Relaxed point defects in DyH2I (R-3m)

Each is one defect in a periodic cell, named by the atoms that it adds and removes. Nearby atoms may have rearranged, and its site needn't be the most stable one. Unless it was free, the lattice is the bulk crystal's, which may come from another functional.

One I vacancy (Dy14H28I13, charge +1), loosely relaxed in r2SCAN+rVV10:
55
Lattice="-9.586 -3.3207 0 -7.6688 6.6414 0 -1.9172 -1.1069 -11.0043" pbc="T T T"
I -15.322 0.007 -9.26
I -11.487 0.002 -9.256
I -7.648 0.015 -9.259
I -3.803 -0.025 -9.256
I -13.376 3.32 -9.263
I -9.578 -3.334 -9.245
I -9.579 3.342 -9.247
Dy -13.415 -1.116 -7.11
Dy -9.576 -1.111 -7.108
Dy -5.745 -1.115 -7.11
Dy -15.321 2.21 -7.106
Dy -11.491 2.202 -7.1
Dy -7.659 2.209 -7.107
Dy -9.575 5.528 -7.077
H -11.483 -2.213 -6.884
H -7.647 -2.21 -6.935
H -13.398 1.105 -6.937
H -9.562 1.108 -6.939
H -5.735 1.108 -6.945
H -11.481 4.43 -6.88
H -7.646 4.429 -6.89
H -9.55 -3.313 -6.163
H -3.842 0.02 -6.163
H -9.566 3.299 -6.163
H -11.486 0.007 -6.133
H -7.651 0.004 -6.13
H -13.406 3.315 -6.133
H -5.724 3.32 -6.129
H -13.423 -1.119 -4.869
H -9.604 -1.131 -4.875
H -5.748 -1.113 -4.873
H -15.36 2.204 -4.87
H -11.514 2.219 -4.871
H -7.694 2.217 -4.872
H -9.607 5.53 -4.789
H -7.655 -2.209 -4.11
H -13.439 1.103 -4.065
H -9.61 1.071 -4.124
H -5.789 1.117 -4.129
Dy -9.521 -3.278 -4.006
H -11.517 -2.283 -3.97
Dy -3.907 0.047 -4.011
Dy -9.599 3.238 -4.011
H -11.467 4.453 -3.974
H -7.738 4.452 -3.981
Dy -11.522 -0.019 -3.927
Dy -7.676 0 -3.931
Dy -13.406 3.325 -3.925
Dy -5.767 3.341 -3.919
I -9.629 -1.18 -1.765
I -5.687 -1.092 -1.765
I -3.814 2.142 -1.762
I -15.432 2.224 -1.758
I -11.485 2.255 -1.765
I -7.746 2.261 -1.769

One I vacancy (Dy14H28I13, charge -1), loosely relaxed in r2SCAN+rVV10:
55
Lattice="-9.586 -3.3207 0 -7.6688 6.6414 0 -1.9172 -1.1069 -11.0043" pbc="T T T"
I -9.559 -3.323 -9.258
I -15.324 0.01 -9.252
I -3.809 -0.03 -9.262
I -13.381 3.33 -9.25
I -9.563 3.324 -9.259
I -11.471 0.008 -9.247
I -7.646 0.009 -9.236
Dy -13.41 -1.122 -7.082
Dy -9.573 -1.12 -7.072
Dy -5.73 -1.107 -7.065
Dy -15.334 2.212 -7.07
Dy -11.484 2.215 -7.074
Dy -7.66 2.225 -7.065
Dy -9.569 5.523 -7.101
H -11.474 -2.219 -6.978
H -11.473 4.429 -6.976
H -7.643 4.429 -6.983
H -7.642 -2.206 -6.936
H -13.394 1.105 -6.921
H -9.561 1.107 -6.939
H -5.731 1.112 -6.94
H -9.573 -3.33 -6.17
H -11.479 0.008 -6.152
H -3.806 -0.005 -6.167
H -9.564 3.342 -6.162
H -5.723 3.315 -6.151
H -7.647 0.008 -6.125
H -13.413 3.319 -6.143
H -13.434 -1.108 -4.884
H -9.604 -1.109 -4.882
H -5.759 -1.133 -4.872
H -15.372 2.19 -4.879
H -11.53 2.207 -4.882
H -7.675 2.235 -4.873
H -9.599 5.529 -4.726
H -11.521 -2.2 -4.119
H -7.683 -2.216 -4.065
H -13.444 1.098 -4.053
H -9.594 1.088 -4.071
H -11.535 4.414 -4.077
Dy -9.675 -3.367 -3.97
Dy -3.767 -0.047 -3.964
H -5.795 1.115 -4.042
Dy -9.596 3.415 -3.96
H -7.696 4.427 -4.022
Dy -11.493 0.002 -3.927
Dy -7.671 -0.008 -3.9
Dy -13.444 3.33 -3.924
Dy -5.779 3.308 -3.912
I -9.63 -1.189 -1.764
I -3.799 2.133 -1.777
I -15.432 2.215 -1.757
I -11.495 2.27 -1.77
I -7.74 2.262 -1.756
I -5.708 -1.109 -1.748

One H vacancy (Dy14H27I14, charge +1), loosely relaxed in r2SCAN+rVV10:
55
Lattice="-9.586 -3.3207 0 -7.6688 6.6414 0 -1.9172 -1.1069 -11.0043" pbc="T T T"
I -9.56 -3.321 -9.259
I -15.339 0.009 -9.264
I -11.501 -0.023 -9.256
I -7.698 0.037 -9.256
I -3.818 -0.054 -9.173
I -13.382 3.334 -9.181
I -9.613 3.347 -9.175
Dy -13.432 -1.093 -7.099
Dy -9.582 -1.113 -7.084
Dy -5.87 -1.043 -7.071
Dy -11.494 2.07 -7.057
Dy -15.347 2.187 -7.09
Dy -7.646 2.215 -7.098
Dy -9.452 5.605 -7.038
H -11.513 -2.195 -6.863
H -7.662 -2.244 -6.873
H -13.428 1.116 -6.898
H -9.555 1.117 -6.878
H -5.731 1.121 -6.89
H -7.653 4.411 -6.908
H -9.577 -3.335 -6.166
H -3.827 -0.282 -6.162
H -11.507 0.008 -6.164
H -7.657 -0.003 -6.166
H -5.741 3.328 -6.15
H -13.159 3.46 -6.167
H -9.814 3.476 -6.152
H -13.43 -1.175 -4.908
H -9.599 -1.113 -4.894
H -5.823 -1.082 -4.886
H -11.509 2.144 -4.878
H -15.291 2.244 -4.906
H -7.722 2.238 -4.904
H -9.537 5.577 -4.869
H -11.511 4.427 -4.221
H -11.512 -2.216 -4.053
H -7.684 -2.211 -4.061
H -13.428 1.083 -4.088
H -9.599 1.101 -4.066
H -5.78 1.112 -4.081
H -7.665 4.436 -4.093
Dy -9.588 -3.301 -3.908
Dy -11.497 -0.004 -3.905
Dy -7.682 -0.003 -3.905
Dy -3.832 0.007 -3.928
Dy -13.424 3.326 -3.939
Dy -9.585 3.33 -3.925
Dy -5.751 3.325 -3.903
I -5.756 -1.108 -1.778
I -15.36 2.228 -1.764
I -11.51 2.213 -1.78
I -7.684 2.206 -1.762
I -3.834 2.204 -1.759
I -9.585 5.543 -1.774
I -9.599 -1.116 -1.741

One H vacancy (Dy14H27I14, charge -1), loosely relaxed in r2SCAN+rVV10:
55
Lattice="-9.586 -3.3207 0 -7.6688 6.6414 0 -1.9172 -1.1069 -11.0043" pbc="T T T"
I -7.655 0.009 -9.263
I -9.574 -3.331 -9.249
I -15.33 0.008 -9.245
I -11.476 0.005 -9.248
I -3.807 -0.021 -9.214
I -13.388 3.326 -9.213
I -9.561 3.326 -9.202
Dy -13.411 -1.109 -7.082
Dy -9.575 -1.121 -7.081
Dy -5.743 -1.107 -7.056
Dy -15.326 2.206 -7.076
Dy -7.653 2.199 -7.062
Dy -11.488 2.218 -7.047
Dy -9.578 5.526 -7.034
H -11.479 -2.193 -6.928
H -7.664 -2.213 -6.923
H -13.402 1.102 -6.925
H -9.551 1.09 -6.93
H -5.725 1.117 -6.937
H -7.633 4.421 -6.905
H -3.813 -0.024 -6.163
H -13.408 3.322 -6.155
H -9.588 3.324 -6.16
H -9.598 -3.319 -6.14
H -11.475 0.028 -6.139
H -7.626 -0.003 -6.134
H -5.723 3.321 -6.146
H -13.431 -1.076 -4.881
H -9.598 -1.111 -4.872
H -5.766 -1.111 -4.861
H -15.391 2.196 -4.875
H -11.527 2.213 -4.854
H -7.668 2.201 -4.874
H -9.592 5.537 -4.853
H -11.522 -2.223 -4.086
H -7.683 -2.212 -4.083
H -13.438 1.118 -4.076
H -9.617 1.108 -4.093
H -5.765 1.095 -4.073
H -7.705 4.425 -4.084
Dy -3.843 -0.047 -3.986
Dy -13.393 3.352 -3.972
Dy -9.641 3.356 -3.981
Dy -9.594 -3.318 -3.944
Dy -11.516 -0.001 -3.935
Dy -7.682 0.013 -3.935
Dy -5.76 3.328 -3.943
H -11.529 4.428 -3.89
I -9.607 -1.116 -1.77
I -5.787 -1.096 -1.762
I -15.36 2.226 -1.779
I -11.52 2.201 -1.762
I -7.706 2.214 -1.786
I -3.843 2.193 -1.787
I -9.595 5.553 -1.763

One Dy vacancy (Dy13H28I14, charge -3), relaxed in r2SCAN+rVV10:
55
Lattice="-9.586 -3.3207 0 -7.6688 6.6414 0 -1.9172 -1.1069 -11.0043" pbc="T T T"
I -15.339 0.025 -9.254
I -7.652 -0.004 -9.317
I -9.585 -3.334 -9.209
I -11.505 -0.033 -9.249
I -3.794 -0.005 -9.204
I -13.381 3.324 -9.245
I -9.574 3.342 -9.218
Dy -13.437 -1.16 -7.08
Dy -9.575 -1.146 -7.101
Dy -5.706 -1.08 -7.104
H -9.537 1.052 -7.094
H -5.804 1.121 -7.076
Dy -15.349 2.244 -7.075
Dy -11.448 2.216 -7.082
Dy -7.709 2.23 -7.114
H -7.613 -2.156 -7.046
H -13.389 1.101 -6.962
H -11.488 -1.976 -6.612
H -11.685 4.316 -6.638
H -7.456 4.31 -6.623
H -9.281 -3.147 -6.088
H -7.661 0.012 -6.143
H -11.396 0.201 -6.124
H -4.126 0.162 -6.075
H -9.584 2.972 -6.079
H -5.576 3.201 -6.118
H -13.594 3.258 -6.126
H -5.803 -1.155 -4.874
H -13.338 -1.087 -4.863
H -9.61 -1.073 -4.872
H -15.373 2.136 -4.858
H -7.634 2.206 -4.875
H -11.588 2.273 -4.86
H -9.605 5.532 -4.742
H -7.708 -2.23 -4.121
H -13.442 1.105 -4.092
H -9.604 1.123 -4.144
H -5.752 1.093 -4.138
Dy -9.642 -3.351 -4.013
H -11.506 -2.215 -3.979
Dy -11.508 -0.004 -4.002
Dy -7.675 0.002 -3.981
Dy -3.787 -0.016 -3.998
Dy -13.429 3.33 -3.997
Dy -5.772 3.328 -3.995
Dy -9.607 3.382 -4.009
H -11.533 4.435 -3.984
H -7.696 4.415 -3.989
I -9.601 -1.113 -1.809
I -5.771 -1.108 -1.804
I -15.357 2.222 -1.805
I -11.522 2.198 -1.806
I -7.7 2.206 -1.815
I -3.867 2.214 -1.809
I -9.607 5.529 -1.697

One interstitial I atom (Dy14H28I15, charge +1), loosely relaxed in r2SCAN+rVV10:
57
Lattice="-9.586 -3.3207 0 -7.6688 6.6414 0 -1.9172 -1.1069 -11.0043" pbc="T T T"
I -9.548 -3.316 -9.25
I -15.269 0.009 -9.256
I -11.438 0.027 -9.285
I -7.586 0.001 -9.296
I -13.362 3.334 -9.254
I -3.705 0.059 -9.098
I -9.47 3.36 -9.109
Dy -13.37 -1.064 -7.075
Dy -9.544 -1.105 -7.138
Dy -5.711 -1.116 -7.114
Dy -15.299 2.225 -7.121
Dy -11.467 2.208 -7.106
Dy -7.599 2.188 -7.098
H -7.626 -2.2 -6.991
H -13.379 1.135 -6.968
Dy -9.527 5.544 -6.996
H -11.437 -2.18 -6.853
H -9.527 1.11 -6.938
H -5.679 1.103 -6.932
H -11.455 4.429 -6.89
H -7.595 4.427 -6.852
H -11.485 0.042 -6.18
H -7.632 -0.016 -6.218
H -13.407 3.321 -6.192
H -5.693 3.307 -6.196
H -9.534 -3.303 -6.144
H -3.774 -0.01 -6.121
H -9.55 3.336 -6.13
H -13.451 -1.113 -4.869
H -9.644 -1.138 -4.922
H -5.766 -1.14 -4.915
H -15.402 2.172 -4.917
H -11.518 2.229 -4.901
H -7.698 2.194 -4.899
H -9.585 5.533 -4.743
H -7.734 -2.272 -4.236
H -13.471 1.103 -4.188
H -9.621 1.061 -4.17
H -5.816 1.095 -4.189
Dy -7.721 -0.088 -4.059
Dy -9.626 -3.323 -3.965
H -11.595 -2.231 -3.99
Dy -11.545 -0.002 -3.998
Dy -3.961 0.049 -3.97
Dy -9.603 3.217 -3.973
Dy -13.415 3.309 -4.019
Dy -5.826 3.359 -4.038
H -7.736 4.394 -4.036
H -11.481 4.451 -4.001
I -5.931 -1.215 -1.879
I -11.567 2.151 -1.851
I -15.353 2.298 -1.869
I -9.649 -1.104 -1.846
I -7.542 1.913 -1.814
I -4.042 2.6 -1.768
I -9.006 4.457 -1.237
I -2.83 0.015 -1.132

One interstitial I atom (Dy14H28I15, charge -1), relaxed in r2SCAN+rVV10:
57
Lattice="-9.586 -3.3207 0 -7.6688 6.6414 0 -1.9172 -1.1069 -11.0043" pbc="T T T"
I -9.684 5.476 -10.629
I -11.57 -0.134 -9.214
I -15.439 0.093 -9.226
I -13.323 3.337 -9.23
I -9.242 -3.12 -9.074
I -7.668 -0.052 -9.132
I -4.261 0.257 -9.053
I -9.59 2.8 -9.065
Dy -9.625 5.5 -7.316
Dy -13.482 -1.084 -6.997
Dy -9.604 -1.124 -6.985
Dy -5.778 -1.124 -6.984
H -13.445 1.097 -6.961
Dy -11.545 2.131 -7.03
Dy -15.326 2.216 -7.025
Dy -7.676 2.178 -6.988
H -11.487 4.401 -7.006
H -7.696 4.435 -6.953
H -11.54 -2.25 -6.921
H -7.632 -2.227 -6.755
H -9.611 1.037 -6.723
H -5.79 1.108 -6.646
H -9.577 -3.317 -6.161
H -3.85 -0.045 -6.169
H -9.583 3.297 -6.183
H -11.583 -0.035 -6.122
H -7.709 -0.041 -6.088
H -13.374 3.292 -6.132
H -5.768 3.36 -6.118
H -9.628 5.512 -5.022
H -15.366 2.234 -4.869
H -11.521 2.177 -4.853
H -9.663 -1.12 -4.843
H -5.817 -1.092 -4.823
H -7.696 2.187 -4.825
H -3.924 2.174 -4.833
H -13.464 1.087 -4.178
H -11.576 4.407 -4.207
H -7.707 4.399 -4.155
H -11.569 -2.219 -4.135
H -7.728 -2.21 -4.075
H -9.632 1.109 -4.097
Dy -9.641 -3.334 -4.006
Dy -11.541 0.008 -3.951
Dy -3.891 -0.009 -4.01
H -5.802 1.098 -3.978
Dy -13.464 3.317 -3.972
Dy -9.639 3.307 -4.025
Dy -7.692 0.021 -3.927
Dy -5.777 3.288 -3.947
I -9.733 5.462 -1.99
I -9.633 -1.034 -1.924
I -15.303 2.145 -1.938
I -5.806 -1.136 -1.768
I -11.558 2.22 -1.798
I -3.857 2.176 -1.768
I -7.726 2.254 -1.762

One interstitial H atom (Dy14H29I14, charge +1), loosely relaxed in r2SCAN+rVV10:
57
Lattice="-9.586 -3.3207 0 -7.6688 6.6414 0 -1.9172 -1.1069 -11.0043" pbc="T T T"
I -9.604 -3.354 -9.392
I -15.325 0.022 -9.382
H -16.227 1.721 -9.379
I -11.451 -0.019 -9.259
I -7.654 0.018 -9.255
I -3.816 0.029 -9.27
I -13.4 3.312 -9.259
I -9.571 3.338 -9.273
Dy -13.369 -1.113 -7.074
Dy -9.546 -1.091 -7.065
Dy -5.731 -1.095 -7.096
Dy -11.477 2.219 -7.091
Dy -7.663 2.222 -7.09
H -7.61 4.46 -7.074
Dy -9.583 5.523 -7.079
H -11.444 -2.216 -6.968
H -7.64 -2.211 -6.978
H -13.388 1.109 -6.968
H -5.72 1.145 -6.978
Dy -15.28 2.236 -7.036
H -9.55 1.119 -6.925
H -11.474 4.44 -6.947
H -9.539 -3.318 -6.188
H -11.478 0.009 -6.161
H -7.637 0.001 -6.164
H -3.805 0.023 -6.17
H -13.394 3.328 -6.16
H -9.532 3.349 -6.173
H -5.725 3.35 -6.185
H -13.423 -1.102 -4.888
H -9.591 -1.096 -4.888
H -5.748 -1.1 -4.896
H -15.321 2.223 -4.88
H -11.494 2.223 -4.897
H -7.669 2.208 -4.9
H -9.591 5.544 -4.899
H -7.668 4.436 -4.15
H -11.511 -2.202 -4.115
H -7.674 -2.208 -4.119
H -13.422 1.113 -4.112
H -9.588 1.113 -4.1
H -5.751 1.11 -4.111
H -11.503 4.432 -4.106
Dy -9.589 -3.3 -3.956
Dy -11.493 0.016 -3.933
Dy -7.658 0.015 -3.937
Dy -3.823 0.006 -3.944
Dy -13.405 3.341 -3.934
Dy -9.575 3.338 -3.946
Dy -5.743 3.328 -3.939
I -9.588 -1.107 -1.788
I -5.746 -1.093 -1.783
I -15.36 2.233 -1.802
I -11.491 2.221 -1.785
I -7.675 2.217 -1.787
I -3.832 2.205 -1.787
I -9.574 5.55 -1.791

One interstitial H atom (Dy14H29I14, charge -1), relaxed in r2SCAN+rVV10:
57
Lattice="-9.586 -3.3207 0 -7.6688 6.6414 0 -1.9172 -1.1069 -11.0043" pbc="T T T"
H -15.353 2.216 -11.003
I -9.529 -3.317 -9.212
I -11.488 0.016 -9.24
I -7.638 0.013 -9.239
I -3.81 0.016 -9.239
I -15.309 0.064 -9.222
I -13.412 3.328 -9.209
I -9.552 3.344 -9.234
Dy -13.426 -1.102 -7.063
Dy -9.585 -1.105 -7.073
Dy -5.73 -1.109 -7.076
Dy -15.319 2.224 -7.059
Dy -11.488 2.231 -7.076
Dy -7.642 2.211 -7.063
Dy -9.561 5.557 -7.07
H -11.483 -2.199 -6.934
H -7.644 -2.195 -6.914
H -13.389 1.12 -6.907
H -9.564 1.12 -6.948
H -5.727 1.113 -6.925
H -11.467 4.449 -6.917
H -7.644 4.438 -6.903
H -9.575 -3.308 -6.129
H -11.476 0.015 -6.141
H -7.645 0.011 -6.141
H -3.813 0.016 -6.145
H -13.394 3.339 -6.146
H -9.562 3.325 -6.139
H -5.733 3.319 -6.135
H -13.443 -1.117 -4.867
H -9.614 -1.12 -4.867
H -5.77 -1.105 -4.873
H -15.364 2.196 -4.861
H -11.512 2.202 -4.878
H -7.69 2.198 -4.863
H -9.61 5.531 -4.868
H -11.524 -2.225 -4.057
H -7.7 -2.226 -4.102
H -13.445 1.089 -4.094
H -9.605 1.093 -4.072
H -5.775 1.101 -4.083
H -11.527 4.418 -4.103
H -7.706 4.406 -4.09
Dy -9.602 -3.338 -3.93
Dy -11.504 -0.002 -3.937
Dy -7.661 -0.004 -3.943
Dy -3.859 0.004 -3.945
Dy -13.439 3.311 -3.949
Dy -9.61 3.3 -3.936
Dy -5.772 3.323 -3.931
I -5.774 -1.171 -1.789
I -9.604 -1.122 -1.769
I -15.344 2.21 -1.802
I -11.561 2.208 -1.795
I -7.69 2.201 -1.768
I -3.859 2.2 -1.769
I -9.62 5.513 -1.77

One interstitial Dy atom (Dy15H28I14, charge +3), relaxed in r2SCAN+rVV10:
57
Lattice="-9.586 -3.3207 0 -7.6688 6.6414 0 -1.9172 -1.1069 -11.0043" pbc="T T T"
I -9.687 -3.258 -9.261
I -15.316 -0.125 -9.265
I -13.307 3.388 -9.252
I -11.482 0.01 -9.236
I -7.657 0.004 -9.233
I -3.832 0.002 -9.242
I -9.571 3.305 -9.235
Dy -13.36 -1.133 -7.07
Dy -9.567 -1.079 -7.062
Dy -7.692 2.205 -7.057
Dy -9.623 5.494 -7.072
H -11.455 -2.23 -6.951
H -7.65 -2.222 -6.972
Dy -5.757 -1.051 -7.047
H -13.413 1.11 -6.968
Dy -15.335 2.204 -7.02
Dy -11.472 2.18 -7.046
H -7.646 4.442 -6.996
H -9.567 1.108 -6.851
H -5.729 1.145 -6.93
H -11.518 4.413 -6.908
H -9.561 -3.318 -6.163
H -13.419 3.313 -6.16
H -5.745 3.336 -6.166
H -11.494 -0.008 -6.144
H -7.652 0.001 -6.135
H -3.813 0.009 -6.147
H -9.56 3.334 -6.138
H -13.437 -1.108 -4.873
H -9.595 -1.098 -4.864
H -7.689 2.205 -4.861
H -9.612 5.522 -4.869
H -5.759 -1.122 -4.841
H -15.339 2.222 -4.847
H -11.526 2.212 -4.843
H -11.521 -2.214 -4.156
H -9.634 1.124 -4.056
H -5.773 1.07 -4.078
H -7.654 4.442 -4.099
Dy -9.618 -3.287 -3.96
H -7.676 -2.217 -4.04
Dy -3.81 0.011 -3.951
H -13.439 1.117 -4.035
Dy -13.422 3.33 -3.987
Dy -5.745 3.265 -3.961
H -11.526 4.415 -4.011
Dy -11.522 -0.025 -3.948
Dy -7.728 0.027 -3.937
Dy -9.55 3.362 -3.936
I -9.611 -1.116 -1.773
I -15.45 2.146 -1.753
I -7.672 2.217 -1.768
I -3.843 2.212 -1.776
I -9.605 5.549 -1.77
I -5.768 -0.981 -1.743
I -11.401 2.151 -1.745
Dy -13.419 3.321 -0.001

One interstitial Dy atom (Dy15H28I14, charge +2, atomic moments summing to 0.7 μB), relaxed in r2SCAN+rVV10:
57
Lattice="-9.586 -3.3207 0 -7.6688 6.6414 0 -1.9172 -1.1069 -11.0043" pbc="T T T"
I -15.322 -0.139 -9.267
I -9.678 -3.26 -9.241
I -11.482 0.012 -9.239
I -7.664 -0.002 -9.223
I -3.834 0 -9.235
I -9.568 3.307 -9.236
I -13.316 3.388 -9.231
Dy -13.365 -1.126 -7.066
Dy -11.481 2.186 -7.052
Dy -7.692 2.207 -7.053
Dy -9.611 5.501 -7.074
H -11.459 -2.231 -6.955
Dy -9.567 -1.082 -7.039
Dy -5.758 -1.065 -7.037
H -13.411 1.111 -7
Dy -15.322 2.228 -7.022
H -7.642 4.441 -7.004
H -7.648 -2.213 -6.946
H -9.572 1.116 -6.866
H -5.73 1.139 -6.929
H -11.509 4.417 -6.908
H -9.564 -3.315 -6.152
H -11.499 -0.014 -6.155
H -13.416 3.31 -6.158
H -5.742 3.338 -6.169
H -7.656 0.005 -6.132
H -3.815 0.007 -6.146
H -9.558 3.335 -6.138
H -13.432 -1.11 -4.876
H -9.589 -1.092 -4.854
H -11.524 2.209 -4.855
H -7.688 2.207 -4.862
H -9.614 5.521 -4.869
H -5.761 -1.123 -4.839
H -15.342 2.225 -4.848
H -11.516 -2.222 -4.142
H -13.441 1.107 -4.061
H -9.629 1.124 -4.052
H -5.771 1.075 -4.079
H -7.663 4.438 -4.099
Dy -9.608 -3.294 -3.953
H -7.677 -2.218 -4.008
Dy -11.522 -0.022 -3.971
Dy -3.81 0.01 -3.952
Dy -13.435 3.306 -3.985
Dy -5.746 3.279 -3.972
H -11.53 4.416 -4.003
Dy -7.722 0.021 -3.942
Dy -9.562 3.354 -3.936
I -9.609 -1.117 -1.772
I -15.442 2.143 -1.774
I -11.408 2.153 -1.765
I -7.672 2.22 -1.775
I -3.838 2.226 -1.784
I -9.606 5.541 -1.769
I -5.765 -0.97 -1.741
Dy -13.42 3.32 -0.001

I in place of one Dy atom (Dy13H28I15, charge +2), loosely relaxed in r2SCAN+rVV10:
56
Lattice="-9.586 -3.3207 0 -7.6688 6.6414 0 -1.9172 -1.1069 -11.0043" pbc="T T T"
I -9.461 -3.248 -9.362
I -3.908 0.075 -9.274
I -9.607 3.229 -9.313
I -11.525 -0.066 -9.177
I -15.367 0.015 -9.169
I -7.659 0.013 -9.237
I -13.329 3.353 -9.149
I -9.539 5.536 -7.345
Dy -9.525 -1.149 -7.061
H -11.536 -2.445 -6.976
Dy -13.534 -1.104 -6.995
Dy -5.805 -1.002 -7.016
H -9.582 0.998 -6.953
Dy -11.468 2.068 -7.02
Dy -7.742 2.167 -7.031
Dy -15.275 2.268 -7.048
H -7.791 4.487 -7.021
H -7.587 -2.187 -6.909
H -5.842 1.172 -6.922
H -11.071 4.669 -6.873
H -13.413 1.11 -6.793
H -9.34 -3.225 -6.116
H -11.501 -0.104 -6.11
H -7.668 -0.005 -6.126
H -4.104 0.158 -6.051
H -9.629 3.014 -6.071
H -13.262 3.413 -6.114
H -5.837 3.394 -6.105
H -9.452 5.551 -5.512
H -13.511 -1.07 -4.804
H -9.55 -1.128 -4.848
H -5.804 -1.07 -4.81
H -11.515 2.119 -4.817
H -7.717 2.172 -4.816
H -15.27 2.283 -4.841
H -11.423 4.474 -4.372
H -11.534 -2.325 -4.342
H -7.772 4.489 -4.342
H -9.622 1.045 -4.052
H -7.637 -2.194 -4.023
H -13.441 1.107 -4.01
H -5.816 1.141 -4.034
Dy -9.495 -3.25 -3.92
Dy -11.54 -0.017 -3.885
Dy -7.684 0.005 -3.858
Dy -3.965 0.067 -3.888
Dy -9.601 3.188 -3.902
Dy -13.405 3.325 -3.896
Dy -5.775 3.35 -3.879
I -9.608 5.528 -1.89
I -9.622 -1.106 -1.735
I -5.763 -1.11 -1.722
I -15.361 2.21 -1.742
I -11.525 2.215 -1.729
I -7.682 2.224 -1.72
I -3.854 2.223 -1.723

I in place of one Dy atom (Dy13H28I15, charge -2), loosely relaxed in r2SCAN+rVV10:
56
Lattice="-9.586 -3.3207 0 -7.6688 6.6414 0 -1.9172 -1.1069 -11.0043" pbc="T T T"
I -7.667 -0.001 -9.428
I -15.349 0.046 -9.317
I -11.525 -0.043 -9.302
I -13.381 3.32 -9.339
I -9.635 -3.313 -9.17
I -3.802 -0.027 -9.226
I -9.574 3.385 -9.213
H -9.508 1.053 -7.29
H -7.625 -2.117 -7.221
Dy -5.783 -1.093 -7.181
H -5.851 1.094 -7.245
Dy -11.434 2.153 -7.152
Dy -7.666 2.19 -7.176
Dy -13.532 -1.159 -7.148
Dy -9.554 -1.058 -7.145
Dy -15.3 2.311 -7.143
H -13.392 1.082 -6.889
H -11.84 4.228 -6.796
H -7.263 4.23 -6.7
H -11.516 -1.73 -6.641
H -7.674 0.021 -6.163
H -11.167 0.296 -6.109
H -4.4 0.296 -6.056
H -5.631 3.018 -6.126
H -13.675 3.359 -6.141
H -9.016 -3 -6.036
H -9.602 2.651 -6.041
I -9.58 5.526 -6.006
H -13.372 -1.065 -4.906
H -9.558 -1.08 -4.869
H -5.818 -1.109 -4.887
H -15.317 2.143 -4.889
H -7.664 2.174 -4.879
H -11.601 2.254 -4.898
H -9.564 5.566 -4.255
H -7.616 -2.194 -4.114
Dy -11.525 -0.045 -4.05
H -9.614 1.039 -4.13
H -13.435 1.098 -4.082
H -5.817 1.139 -4.143
H -11.533 4.442 -4.051
Dy -9.434 -3.231 -4.004
H -11.504 -2.224 -4.031
Dy -7.676 0.004 -3.976
Dy -3.991 0.077 -4.013
Dy -9.601 3.144 -4.021
Dy -13.394 3.317 -4.019
Dy -5.781 3.353 -4.025
H -7.687 4.41 -4.027
I -9.604 5.524 -1.932
I -9.613 -1.096 -1.8
I -5.772 -1.117 -1.805
I -15.33 2.219 -1.797
I -11.519 2.162 -1.82
I -7.684 2.211 -1.808
I -3.884 2.221 -1.82

I in place of one Dy atom (Dy13H28I15, charge -4), relaxed in r2SCAN+rVV10:
56
Lattice="-9.586 -3.3207 0 -7.6688 6.6414 0 -1.9172 -1.1069 -11.0043" pbc="T T T"
I -7.637 -0.007 -9.428
I -9.571 -3.301 -9.308
I -15.331 0.04 -9.33
I -11.52 -0.02 -9.324
I -13.403 3.302 -9.254
I -9.546 3.314 -9.27
I -3.839 0.008 -9.229
H -9.505 1.027 -7.282
H -7.626 -2.112 -7.249
Dy -9.553 -1.092 -7.168
Dy -5.77 -1.083 -7.151
H -5.852 1.113 -7.222
Dy -7.679 2.196 -7.171
Dy -13.508 -1.156 -7.132
Dy -11.412 2.165 -7.143
Dy -15.335 2.291 -7.128
H -13.386 1.102 -6.929
H -11.908 4.186 -6.751
H -7.258 4.197 -6.818
H -11.503 -1.719 -6.749
I -9.563 5.524 -6.276
H -7.669 0.008 -6.181
H -11.23 0.283 -6.139
H -5.595 3.098 -6.136
H -13.747 3.346 -6.131
H -9.007 -2.974 -6.041
H -4.397 0.304 -6.032
H -9.595 2.638 -6.029
H -5.825 -1.17 -4.915
H -13.303 -1.054 -4.928
H -9.609 -1.044 -4.918
H -15.371 2.088 -4.909
H -7.609 2.212 -4.919
H -11.639 2.277 -4.93
Dy -9.654 -3.369 -4.077
H -7.696 -2.22 -4.105
H -13.443 1.105 -4.102
H -9.589 1.118 -4.135
H -5.76 1.099 -4.135
Dy -9.593 3.413 -4.074
H -11.492 -2.202 -4.032
Dy -3.731 -0.052 -4.043
Dy -11.49 0.013 -4.05
Dy -7.671 -0.003 -4
Dy -13.448 3.331 -4.04
Dy -5.763 3.309 -4.02
H -11.535 4.425 -4.036
H -7.676 4.404 -4.023
H -9.559 5.527 -3.754
I -5.763 -1.106 -1.851
I -11.521 2.209 -1.859
I -3.859 2.209 -1.858
I -9.607 -1.117 -1.847
I -15.364 2.221 -1.839
I -7.7 2.207 -1.846
I -9.635 5.548 -1.201
